Relaxed surfaces of Y5ZnSb4 (I4/m)

Miller indices refer to the conventional cell with roughly a = 9.8 Å, c = 6.2 Å. A slab's termination, or an adsorbate's site, needn't be the most stable one. Unless it was free, the lattice is the bulk crystal's, which may come from another functional.

A (001) slab (32 Sb, 40 Y and 8 Zn atoms), relaxed in r2SCAN:
80
Lattice="13.7869 0 0 0 13.7869 0 0 0 24.5409" pbc="T T F"
Sb 9.684 1.353 7.473
Sb 5.539 2.789 7.467
Sb 1.354 4.105 7.467
Sb 10.997 5.54 7.473
Sb 2.79 8.246 7.473
Sb 12.433 9.682 7.467
Sb 8.248 10.998 7.467
Sb 4.103 12.434 7.473
Zn 0 0 7.734
Zn 6.893 6.893 7.734
Y 6.893 0 7.839
Y 2.832 1.417 7.796
Y 12.37 2.834 7.798
Y 8.31 4.06 7.798
Y 4.061 5.476 7.796
Y 0 6.893 7.839
Y 9.726 8.311 7.796
Y 5.477 9.727 7.798
Y 1.417 10.953 7.798
Y 10.955 12.37 7.796
Y 0 0 10.741
Y 9.661 1.362 10.665
Y 5.532 2.766 10.663
Y 1.362 4.127 10.663
Y 11.02 5.532 10.665
Y 6.893 6.893 10.741
Y 2.767 8.255 10.665
Y 12.425 9.659 10.663
Y 8.255 11.021 10.663
Y 4.126 12.425 10.665
Zn 6.893 0 10.771
Sb 2.76 1.388 10.789
Sb 12.398 2.76 10.792
Sb 8.282 4.133 10.792
Sb 4.133 5.505 10.789
Zn 0 6.893 10.771
Sb 9.653 8.281 10.789
Sb 5.505 9.654 10.792
Sb 1.389 11.027 10.792
Sb 11.027 12.399 10.789
Sb 5.505 2.76 13.749
Sb 1.389 4.133 13.749
Sb 12.398 9.654 13.749
Sb 8.282 11.027 13.749
Zn 0 0 13.77
Y 6.893 0 13.8
Sb 9.653 1.388 13.752
Sb 11.027 5.505 13.752
Y 0 6.893 13.8
Zn 6.893 6.893 13.77
Sb 2.76 8.281 13.752
Sb 4.133 12.399 13.752
Y 2.767 1.362 13.876
Y 12.425 2.766 13.877
Y 8.255 4.127 13.877
Y 4.126 5.532 13.876
Y 9.661 8.255 13.876
Y 5.532 9.659 13.877
Y 1.362 11.021 13.877
Y 11.02 12.425 13.876
Y 0 0 16.702
Y 9.726 1.417 16.745
Y 5.477 2.834 16.743
Y 1.417 4.06 16.743
Y 10.955 5.476 16.745
Y 6.893 6.893 16.702
Y 2.832 8.311 16.745
Y 12.37 9.727 16.743
Y 8.31 10.953 16.743
Y 4.061 12.37 16.745
Zn 6.893 0 16.807
Zn 0 6.893 16.807
Sb 2.79 1.353 17.068
Sb 12.433 2.789 17.074
Sb 8.248 4.105 17.074
Sb 4.103 5.54 17.068
Sb 9.684 8.246 17.068
Sb 5.539 9.682 17.074
Sb 1.354 10.998 17.074
Sb 10.997 12.434 17.068

A (310) slab (16 Sb, 20 Y and 4 Zn atoms), relaxed in r2SCAN:
40
Lattice="6.1606 0 0 3.0803 15.4142 0 0 0 24.5934" pbc="T T F"
Sb 6.161 0.054 7.434
Sb 6.161 6.121 7.475
Sb 3.08 9.268 7.53
Sb 6.161 12.328 7.526
Zn 3.08 3.089 7.752
Y 3.08 6.246 7.809
Y 6.161 9.252 7.803
Y 6.161 15.34 7.776
Y 6.161 3.084 7.855
Y 3.08 12.347 7.865
Y 6.161 0.005 10.652
Y 6.161 6.159 10.675
Y 3.08 9.26 10.703
Y 6.161 12.329 10.687
Y 3.08 3.1 10.794
Sb 6.161 3.078 10.849
Sb 3.08 6.187 10.818
Sb 6.161 9.251 10.804
Zn 3.08 12.344 10.829
Sb 6.161 15.407 10.758
Sb 6.161 0.005 13.744
Sb 3.08 3.09 13.835
Zn 6.161 6.153 13.764
Sb 3.08 9.246 13.788
Sb 6.161 12.311 13.774
Y 6.161 15.397 13.799
Y 6.161 3.078 13.941
Y 3.08 6.168 13.906
Y 6.161 9.237 13.889
Y 3.08 12.339 13.917
Y 6.161 6.15 16.727
Y 3.08 15.413 16.738
Y 3.08 3.157 16.817
Y 3.08 9.245 16.79
Y 6.161 12.251 16.784
Zn 6.161 15.407 16.84
Sb 3.08 6.169 17.067
Sb 6.161 9.229 17.063
Sb 3.08 12.376 17.118
Sb 6.161 3.029 17.159
